Relaxed structures: amorphous Ta0.7Sc0.3O1.6N0.4 on 4H-SiC

The learned potential PET-MAD made the insulator by melting and quenching. DFT then relaxed each cell, the stacks only partly.

A periodic stack with two interfaces, and hydrogen caps where the channel is cut (C120H24N14O57Sc9Si120Ta21), relaxed in r2SCAN:
365
Lattice="9.2284 5.328 0 -9.2284 5.328 0 0 0 43.5883" pbc="T T T"
Si -0.014 0.045 0.013
Si 1.541 2.695 0.005
Si -6.156 5.368 -0.001
Si 3.057 5.361 -0.002
Si -1.529 8.006 0.023
Si -3.086 5.334 0.063
C -3.087 1.793 0.557
C 0.006 1.801 0.642
C -7.698 4.454 0.564
C -4.632 4.455 0.617
C -1.539 4.455 0.623
C 1.524 4.466 0.621
C 4.591 4.458 0.601
C 7.69 4.454 0.624
C -3.088 7.132 0.595
C -0.009 7.115 0.633
C 3.057 7.125 0.611
C 3.061 1.795 0.652
Si -3.079 1.778 2.481
Si 0.003 1.779 2.52
Si 3.072 1.779 2.523
Si -7.691 4.44 2.494
Si -4.62 4.439 2.511
Si -1.534 4.44 2.516
Si 1.535 4.444 2.513
Si 4.608 4.443 2.501
Si 7.691 4.442 2.512
Si -3.079 7.111 2.509
Si 0.001 7.104 2.517
Si 3.073 7.106 2.502
C -1.538 0.888 3.142
C 1.538 0.888 3.142
C -6.152 3.552 3.142
C -3.076 3.552 3.142
C 0 3.552 3.142
C 3.076 3.552 3.142
C 6.152 3.552 3.142
C -4.614 6.216 3.142
C -1.538 6.216 3.142
C 1.538 6.216 3.142
C 4.614 6.216 3.142
C 0 8.88 3.142
Si -1.538 0.888 5.036
Si 1.538 0.888 5.036
Si -6.152 3.552 5.036
Si -3.076 3.552 5.036
Si 0 3.552 5.036
Si 3.076 3.552 5.036
Si 6.152 3.552 5.036
Si -4.614 6.216 5.036
Si -1.538 6.216 5.036
Si 1.538 6.216 5.036
Si 4.614 6.216 5.036
Si 0 8.88 5.036
C -3.076 1.776 5.666
C 0 1.776 5.666
C 3.076 1.776 5.666
C -7.69 4.44 5.666
C -4.614 4.44 5.666
C -1.538 4.44 5.666
C 1.538 4.44 5.666
C 4.614 4.44 5.666
C 7.69 4.44 5.666
C -3.076 7.104 5.666
C 0 7.104 5.666
C 3.076 7.104 5.666
Si -3.076 1.776 7.554
Si 0 1.776 7.554
Si 3.076 1.776 7.554
Si -7.69 4.44 7.554
Si -4.614 4.44 7.554
Si -1.538 4.44 7.554
Si 1.538 4.44 7.554
Si 4.614 4.44 7.554
Si 7.69 4.44 7.554
Si -3.076 7.104 7.554
Si 0 7.104 7.554
Si 3.076 7.104 7.554
C 0 0 8.178
C -4.614 2.664 8.178
C -1.538 2.664 8.178
C 1.538 2.664 8.178
C 4.614 2.664 8.178
C -6.152 5.328 8.178
C -3.076 5.328 8.178
C 0 5.328 8.178
C 3.076 5.328 8.178
C 6.152 5.328 8.178
C -1.538 7.992 8.178
C 1.538 7.992 8.178
Si 0 0 10.071
Si -4.614 2.664 10.071
Si -1.538 2.664 10.071
Si 1.538 2.664 10.071
Si 4.614 2.664 10.071
Si -6.152 5.328 10.071
Si -3.076 5.328 10.071
Si 0 5.328 10.071
Si 3.076 5.328 10.071
Si 6.152 5.328 10.071
Si -1.538 7.992 10.071
Si 1.538 7.992 10.071
C -3.076 1.776 10.702
C 0 1.776 10.702
C 3.076 1.776 10.702
C -7.69 4.44 10.702
C -4.614 4.44 10.702
C -1.538 4.44 10.702
C 1.538 4.44 10.702
C 4.614 4.44 10.702
C 7.69 4.44 10.702
C -3.076 7.104 10.702
C 0 7.104 10.702
C 3.076 7.104 10.702
H -3.076 1.776 11.772
H 0 1.776 11.772
H 3.076 1.776 11.772
H -7.69 4.44 11.772
H -4.614 4.44 11.772
H -1.538 4.44 11.772
H 1.538 4.44 11.772
H 4.614 4.44 11.772
H 7.69 4.44 11.772
H -3.076 7.104 11.772
H 0 7.104 11.772
H 3.076 7.104 11.772
H -3.076 1.776 15.632
H 0 1.776 15.632
H 3.076 1.776 15.632
H -7.69 4.44 15.632
H -4.614 4.44 15.632
H -1.538 4.44 15.632
H 1.538 4.44 15.632
H 4.614 4.44 15.632
H 7.69 4.44 15.632
H -3.076 7.104 15.632
H 0 7.104 15.632
H 3.076 7.104 15.632
C -3.076 1.776 16.702
C 0 1.776 16.702
C 3.076 1.776 16.702
C -7.69 4.44 16.702
C -4.614 4.44 16.702
C -1.538 4.44 16.702
C 1.538 4.44 16.702
C 4.614 4.44 16.702
C 7.69 4.44 16.702
C -3.076 7.104 16.702
C 0 7.104 16.702
C 3.076 7.104 16.702
Si 0 0 17.333
Si -4.614 2.664 17.333
Si -1.538 2.664 17.333
Si 1.538 2.664 17.333
Si 4.614 2.664 17.333
Si -6.152 5.328 17.333
Si -3.076 5.328 17.333
Si 0 5.328 17.333
Si 3.076 5.328 17.333
Si 6.152 5.328 17.333
Si -1.538 7.992 17.333
Si 1.538 7.992 17.333
C 0 0 19.227
C -4.614 2.664 19.227
C -1.538 2.664 19.227
C 1.538 2.664 19.227
C 4.614 2.664 19.227
C -6.152 5.328 19.227
C -3.076 5.328 19.227
C 0 5.328 19.227
C 3.076 5.328 19.227
C 6.152 5.328 19.227
C -1.538 7.992 19.227
C 1.538 7.992 19.227
Si -3.076 1.776 19.85
Si 0 1.776 19.85
Si 3.076 1.776 19.85
Si -7.69 4.44 19.85
Si -4.614 4.44 19.85
Si -1.538 4.44 19.85
Si 1.538 4.44 19.85
Si 4.614 4.44 19.85
Si 7.69 4.44 19.85
Si -3.076 7.104 19.85
Si 0 7.104 19.85
Si 3.076 7.104 19.85
C -3.076 1.776 21.738
C 0 1.776 21.738
C 3.076 1.776 21.738
C -7.69 4.44 21.738
C -4.614 4.44 21.738
C -1.538 4.44 21.738
C 1.538 4.44 21.738
C 4.614 4.44 21.738
C 7.69 4.44 21.738
C -3.076 7.104 21.738
C 0 7.104 21.738
C 3.076 7.104 21.738
Si -1.538 0.888 22.368
Si 1.538 0.888 22.368
Si -6.152 3.552 22.368
Si -3.076 3.552 22.368
Si 0 3.552 22.368
Si 3.076 3.552 22.368
Si 6.152 3.552 22.368
Si -4.614 6.216 22.368
Si -1.538 6.216 22.368
Si 1.538 6.216 22.368
Si 4.614 6.216 22.368
Si 0 8.88 22.368
C -1.538 0.888 24.262
C 1.538 0.888 24.262
C -6.152 3.552 24.262
C -3.076 3.552 24.262
C 0 3.552 24.262
C 3.076 3.552 24.262
C 6.152 3.552 24.262
C -4.614 6.216 24.262
C -1.538 6.216 24.262
C 1.538 6.216 24.262
C 4.614 6.216 24.262
C 0 8.88 24.262
Si -3.078 1.78 24.905
Si 0.007 1.772 24.902
Si -7.686 4.437 24.926
Si -4.611 4.438 24.89
Si -1.534 4.428 24.908
Si 1.534 4.439 24.91
Si 4.608 4.437 24.871
Si -6.145 7.101 24.894
Si -3.07 7.085 24.887
Si -0.004 7.096 24.887
Si 3.071 7.104 24.895
Si -1.531 9.769 24.891
C 4.612 4.424 26.734
C 0.04 1.752 26.783
C -4.601 4.42 26.768
C -1.524 4.389 26.812
C 1.532 4.435 26.812
C -3.046 7.041 26.781
C -6.11 7.09 26.778
C -0.022 7.08 26.778
C 3.057 7.095 26.777
C 6.144 7.101 26.824
C -1.52 9.764 26.789
C 1.555 9.748 26.878
Si 6.135 5.311 27.331
Si -4.551 7.983 27.34
Si 1.586 2.652 27.433
Si -3.063 5.244 27.445
Si -6.097 5.324 27.437
Si -0.013 5.308 27.433
Si 3.083 5.313 27.42
Si 1.499 7.938 27.428
Si -1.546 7.978 27.367
Si 4.576 7.992 27.413
Si -1.492 2.592 27.456
Si -9.208 5.336 27.464
O 1.753 2.612 29.032
O 6.091 5.196 28.964
O 3.129 5.407 29.024
O -4.322 8.029 28.976
O -1.603 8.035 29.048
O -0.007 0.089 29.128
O -3.055 4.991 29.111
O -5.867 5.41 29.078
O -0.193 5.391 29.111
O 1.316 7.733 29.076
O 4.372 8.114 29.054
N -1.339 2.507 29.177
Sc 3.307 2.021 30.194
Ta 6.263 3.822 30.225
Sc 2.944 6.987 30.168
Ta -1.384 4.087 30.324
Ta -4.651 4.402 30.505
Ta -0.228 7.173 30.546
Ta -0.41 1.217 30.675
O 7.161 5.419 31.243
O 1.608 1.49 31.291
N 4.688 3.555 31.292
O -2.987 3.92 31.446
O -1.01 5.742 31.423
O -4.977 5.956 31.378
O -1.515 8.382 31.463
O 3.629 8.469 31.503
N -0.606 2.939 31.657
N 1.169 7.464 31.732
O 3.131 5.743 31.862
O -0.011 0.251 32.453
Ta 4.081 4.387 32.877
Ta -1.456 9.724 33.147
Ta 1.514 1.71 33.209
Ta 2.452 7.103 33.207
Sc -1.855 3.533 33.354
N 2.567 3.353 33.569
O 5.954 4.311 33.56
O 4.271 6.199 33.908
O -3.598 6.672 34.102
O -0.956 8.062 34.14
O -6.684 5.892 34.165
O -2.439 1.851 34.332
O 0.078 2.464 34.315
O -3.681 3.95 34.277
O 1.502 6.027 34.351
O 3.205 8.375 34.386
O -1.057 5 34.689
N 8.377 5.205 34.819
Sc 1.052 4.209 35.109
Sc -4.922 5.317 35.097
Ta -2.057 6.6 35.079
Ta 5.006 7.567 35.068
Ta -1.012 1.476 36.023
Ta -0.321 9.159 36.126
O -3.394 5.987 36.48
O -4.859 3.614 36.591
O 4.109 6.341 36.629
O 0.125 2.89 36.705
N -1.537 7.778 36.665
N -2.758 1.946 36.837
O 2.436 4.131 36.79
O 1.413 8.805 36.761
O -6.634 6.113 37.193
N 8.968 5.428 37.298
O 5.276 3.819 37.778
Ta -4.19 2.498 37.937
Ta 3.815 4.873 37.892
Sc -3.054 7.283 37.92
Sc 1.599 2.59 38.007
Ta -7.522 4.845 38.177
O 4.182 6.435 39.137
O 2.87 8.979 39.144
O -3.318 3.58 39.243
N 2.958 3.666 39.453
N -1.717 6.289 39.516
N -4.53 6.379 39.533
N 1.531 1.053 39.628
O 0.253 3.493 39.617
O -1.403 0.93 39.75
O -0.192 8.734 39.672
O 1.359 6.235 39.817
Ta -3.158 5.233 40.167
Ta -0.251 7.098 40.531
Ta -0.119 1.884 40.64
Sc 3.043 7.547 40.616
Ta 1.704 4.44 40.695
Ta -5.977 6.984 40.683
Sc 7.647 4.6 40.808
N 1.578 2.781 41.84
O -0.114 0.188 41.938
O 4.412 2.603 41.947
O 6.184 5.149 41.943
O 0.037 5.444 41.912
O 2.922 5.397 41.92
O -6.143 5.547 41.935
O 1.427 7.903 41.893
O -1.394 8.014 41.941
O 4.41 8.062 41.913
O -1.314 2.702 41.955
O -3.066 5.288 42.016
Si -4.645 2.686 43.525
Si 6.135 5.322 43.545
Si 1.513 7.993 43.543
Si -1.525 2.683 43.578
Si 4.575 2.684 43.576
Si -0.012 5.354 43.579

A periodic stack with two interfaces, and hydrogen caps where the channel is cut (C120H24N14O57Sc9Si120Ta21), relaxed in r2SCAN:
365
Lattice="9.2284 5.328 0 -9.2284 5.328 0 0 0 43.5918" pbc="T T T"
Si -4.584 2.693 0.012
Si -6.115 5.329 0.029
Si -3.031 5.341 0.05
Si 0.012 5.31 0.012
Si 6.13 5.373 0.034
Si -1.54 8.024 0.068
C -3.05 1.806 0.635
C 0.011 1.763 0.572
C -1.52 4.433 0.635
C 1.552 4.426 0.618
C 4.609 4.421 0.571
C -4.584 4.464 0.641
C -6.135 7.11 0.623
C 0.012 7.11 0.578
C 3.103 7.109 0.636
C 1.549 9.76 0.569
C 7.681 4.459 0.655
C -3.061 7.116 0.651
Si -3.067 1.784 2.512
Si 0 1.773 2.488
Si 3.079 1.782 2.512
Si -4.607 4.444 2.522
Si -1.535 4.432 2.515
Si 1.541 4.433 2.508
Si 4.611 4.433 2.494
Si 7.688 4.446 2.529
Si -3.077 7.107 2.529
Si 0.003 7.103 2.502
Si 3.081 7.104 2.51
Si 1.539 9.765 2.493
C -1.538 0.888 3.142
C 1.538 0.888 3.142
C -6.152 3.552 3.142
C -3.076 3.552 3.142
C 0 3.552 3.142
C 3.076 3.552 3.142
C 6.152 3.552 3.142
C -4.614 6.216 3.142
C -1.538 6.216 3.142
C 1.538 6.216 3.142
C 4.614 6.216 3.142
C 0 8.88 3.142
Si -1.538 0.888 5.036
Si 1.538 0.888 5.036
Si -6.152 3.552 5.036
Si -3.076 3.552 5.036
Si 0 3.552 5.036
Si 3.076 3.552 5.036
Si 6.152 3.552 5.036
Si -4.614 6.216 5.036
Si -1.538 6.216 5.036
Si 1.538 6.216 5.036
Si 4.614 6.216 5.036
Si 0 8.88 5.036
C -3.076 1.776 5.666
C 0 1.776 5.666
C 3.076 1.776 5.666
C -7.69 4.44 5.666
C -4.614 4.44 5.666
C -1.538 4.44 5.666
C 1.538 4.44 5.666
C 4.614 4.44 5.666
C 7.69 4.44 5.666
C -3.076 7.104 5.666
C 0 7.104 5.666
C 3.076 7.104 5.666
Si -3.076 1.776 7.554
Si 0 1.776 7.554
Si 3.076 1.776 7.554
Si -7.69 4.44 7.554
Si -4.614 4.44 7.554
Si -1.538 4.44 7.554
Si 1.538 4.44 7.554
Si 4.614 4.44 7.554
Si 7.69 4.44 7.554
Si -3.076 7.104 7.554
Si 0 7.104 7.554
Si 3.076 7.104 7.554
C 0 0 8.178
C -4.614 2.664 8.178
C -1.538 2.664 8.178
C 1.538 2.664 8.178
C 4.614 2.664 8.178
C -6.152 5.328 8.178
C -3.076 5.328 8.178
C 0 5.328 8.178
C 3.076 5.328 8.178
C 6.152 5.328 8.178
C -1.538 7.992 8.178
C 1.538 7.992 8.178
Si 0 0 10.071
Si -4.614 2.664 10.071
Si -1.538 2.664 10.071
Si 1.538 2.664 10.071
Si 4.614 2.664 10.071
Si -6.152 5.328 10.071
Si -3.076 5.328 10.071
Si 0 5.328 10.071
Si 3.076 5.328 10.071
Si 6.152 5.328 10.071
Si -1.538 7.992 10.071
Si 1.538 7.992 10.071
C -3.076 1.776 10.702
C 0 1.776 10.702
C 3.076 1.776 10.702
C -7.69 4.44 10.702
C -4.614 4.44 10.702
C -1.538 4.44 10.702
C 1.538 4.44 10.702
C 4.614 4.44 10.702
C 7.69 4.44 10.702
C -3.076 7.104 10.702
C 0 7.104 10.702
C 3.076 7.104 10.702
H -3.076 1.776 11.772
H 0 1.776 11.772
H 3.076 1.776 11.772
H -7.69 4.44 11.772
H -4.614 4.44 11.772
H -1.538 4.44 11.772
H 1.538 4.44 11.772
H 4.614 4.44 11.772
H 7.69 4.44 11.772
H -3.076 7.104 11.772
H 0 7.104 11.772
H 3.076 7.104 11.772
H -3.076 1.776 15.632
H 0 1.776 15.632
H 3.076 1.776 15.632
H -7.69 4.44 15.632
H -4.614 4.44 15.632
H -1.538 4.44 15.632
H 1.538 4.44 15.632
H 4.614 4.44 15.632
H 7.69 4.44 15.632
H -3.076 7.104 15.632
H 0 7.104 15.632
H 3.076 7.104 15.632
C -3.076 1.776 16.702
C 0 1.776 16.702
C 3.076 1.776 16.702
C -7.69 4.44 16.702
C -4.614 4.44 16.702
C -1.538 4.44 16.702
C 1.538 4.44 16.702
C 4.614 4.44 16.702
C 7.69 4.44 16.702
C -3.076 7.104 16.702
C 0 7.104 16.702
C 3.076 7.104 16.702
Si 0 0 17.333
Si -4.614 2.664 17.333
Si -1.538 2.664 17.333
Si 1.538 2.664 17.333
Si 4.614 2.664 17.333
Si -6.152 5.328 17.333
Si -3.076 5.328 17.333
Si 0 5.328 17.333
Si 3.076 5.328 17.333
Si 6.152 5.328 17.333
Si -1.538 7.992 17.333
Si 1.538 7.992 17.333
C 0 0 19.227
C -4.614 2.664 19.227
C -1.538 2.664 19.227
C 1.538 2.664 19.227
C 4.614 2.664 19.227
C -6.152 5.328 19.227
C -3.076 5.328 19.227
C 0 5.328 19.227
C 3.076 5.328 19.227
C 6.152 5.328 19.227
C -1.538 7.992 19.227
C 1.538 7.992 19.227
Si -3.076 1.776 19.85
Si 0 1.776 19.85
Si 3.076 1.776 19.85
Si -7.69 4.44 19.85
Si -4.614 4.44 19.85
Si -1.538 4.44 19.85
Si 1.538 4.44 19.85
Si 4.614 4.44 19.85
Si 7.69 4.44 19.85
Si -3.076 7.104 19.85
Si 0 7.104 19.85
Si 3.076 7.104 19.85
C -3.076 1.776 21.738
C 0 1.776 21.738
C 3.076 1.776 21.738
C -7.69 4.44 21.738
C -4.614 4.44 21.738
C -1.538 4.44 21.738
C 1.538 4.44 21.738
C 4.614 4.44 21.738
C 7.69 4.44 21.738
C -3.076 7.104 21.738
C 0 7.104 21.738
C 3.076 7.104 21.738
Si -1.538 0.888 22.369
Si 1.538 0.888 22.369
Si -6.152 3.552 22.369
Si -3.076 3.552 22.369
Si 0 3.552 22.369
Si 3.076 3.552 22.369
Si 6.152 3.552 22.369
Si -4.614 6.216 22.369
Si -1.538 6.216 22.369
Si 1.538 6.216 22.369
Si 4.614 6.216 22.369
Si 0 8.88 22.369
C -1.538 0.888 24.262
C 1.538 0.888 24.262
C -6.152 3.552 24.262
C -3.076 3.552 24.262
C 0 3.552 24.262
C 3.076 3.552 24.262
C 6.152 3.552 24.262
C -4.614 6.216 24.262
C -1.538 6.216 24.262
C 1.538 6.216 24.262
C 4.614 6.216 24.262
C 0 8.88 24.262
Si 0.001 1.782 24.903
Si 3.075 1.785 24.907
Si -4.62 4.442 24.892
Si -1.537 4.439 24.907
Si 1.536 4.436 24.907
Si 4.613 4.44 24.914
Si -3.079 7.094 24.879
Si -0.002 7.097 24.876
Si 3.071 7.099 24.895
Si 6.149 7.097 24.896
Si -1.535 9.764 24.887
Si 1.535 9.767 24.873
C 1.521 9.768 26.746
C -0.003 1.786 26.812
C 3.072 1.798 26.813
C -4.65 4.441 26.782
C -1.541 4.434 26.824
C 1.527 4.439 26.8
C 4.616 4.435 26.824
C -3.087 7.074 26.763
C -0.014 7.088 26.754
C 3.045 7.095 26.785
C 6.135 7.084 26.772
C -1.532 9.746 26.784
Si -1.552 7.956 27.336
Si -1.569 2.644 27.407
Si -6.194 5.337 27.378
Si -3.107 5.29 27.414
Si 0.007 5.334 27.443
Si 6.163 5.309 27.443
Si 9.224 5.328 27.367
Si -4.594 7.986 27.421
Si 1.509 7.998 27.359
Si 4.575 7.974 27.39
Si 1.537 2.69 27.488
Si 3.071 5.329 27.462
O 0.035 0.104 29.039
O 6.346 5.225 29.05
O -6.455 5.448 28.998
O -1.591 7.768 29.013
O 1.276 8.068 28.987
N -4.656 2.717 29.081
O -1.702 2.651 29.063
O 0.107 5.436 29.11
O -4.373 7.859 29.059
N -3.144 5.192 29.192
N 2.944 5.258 29.157
N 1.526 2.735 29.282
Ta -3.27 3.264 30.055
Ta -3.176 6.827 30.15
Ta 1.493 0.969 30.155
Ta 1.679 4.613 30.245
Ta 0.017 7.557 30.315
Sc 7.608 5.488 30.481
O -0.46 9.134 31.123
O -0.118 1.272 31.311
O -1.525 6.643 31.291
O 6.234 7.014 31.312
O 1.096 6.406 31.381
O -6.796 5.781 31.678
O -4.137 6.67 31.693
O -3.922 3.858 31.831
O 2.65 3.886 31.787
O 0.116 4.131 32.191
Sc -5.163 5.288 32.688
Sc -0.488 6.009 32.997
Ta -3.584 2.237 33.135
Sc -0.562 1.569 33.184
O 6.899 5.784 33.193
Ta 1.604 3.838 33.38
O -2.062 2.971 33.85
O -4.969 3.421 33.926
N 1.294 2.077 34.025
O 0.547 7.583 33.95
O 2.692 5.012 34.422
O -2.039 5.947 34.458
O 0.165 4.729 34.562
O -4.837 6.075 34.575
O 5.003 6.306 34.636
O 8.765 5.36 34.764
O 5.185 3.663 34.892
Ta 6.616 5.024 34.978
O -1.698 8.567 35.141
Ta -3.416 7.183 35.194
Ta 0.276 8.801 35.255
N -7.294 4.714 35.562
Ta -1.362 4.345 35.669
Ta 1.135 1.24 35.819
Ta -5.448 3.968 35.797
Ta 3.374 5.753 36.007
O -0.558 2.59 36.175
O -3.328 4.129 36.166
N 3.248 7.611 36.318
O 6.774 5.779 36.634
O 2.266 2.299 36.767
O 1.634 5.52 36.959
N -3.502 6.962 37.031
O 0.294 8.019 36.959
N -1.079 5.262 37.261
O 4.033 4.583 37.356
O 0.311 0.339 37.467
N -5.379 4.65 37.702
Sc -1.159 1.582 37.913
Ta -3.579 5.032 38.008
Sc 1.944 3.787 38.158
Sc -7.446 4.327 38.219
Ta 0.268 6.381 38.236
Sc 5.004 3.098 38.344
O 0.166 2.862 39.07
O -2.946 3.603 39.073
O 1.346 7.874 39.219
O 3.307 2.978 39.409
N 1.232 5.277 39.564
O -7.14 5.757 39.598
O 7.26 6.11 39.567
O -4.145 6.343 39.587
O -1.293 6.5 39.588
O 3.98 6.869 39.746
O -2.807 8.741 39.776
Sc -3.408 2.171 40.549
Ta 2.368 6.638 40.561
Ta -6.253 6.869 40.739
Ta -2.686 6.921 40.738
Ta 0.095 3.55 40.876
Ta 7.415 4.78 40.892
N 1.584 2.586 41.773
N -1.393 2.784 41.758
O 2.983 5.444 41.948
N 6.112 5.504 41.907
O -4.541 7.711 41.876
O 1.672 7.853 41.917
O -0.216 10.475 41.916
O -4.505 2.806 42.005
O 0.072 5.181 41.965
O -6.047 5.448 41.996
O -2.834 5.528 41.999
O -1.691 8.164 41.98
Si -1.519 2.679 43.503
Si -4.591 7.955 43.539
Si 1.584 7.973 43.547
Si 1.561 2.643 43.566
Si 3.074 5.341 43.579
Si -0.012 10.633 43.56
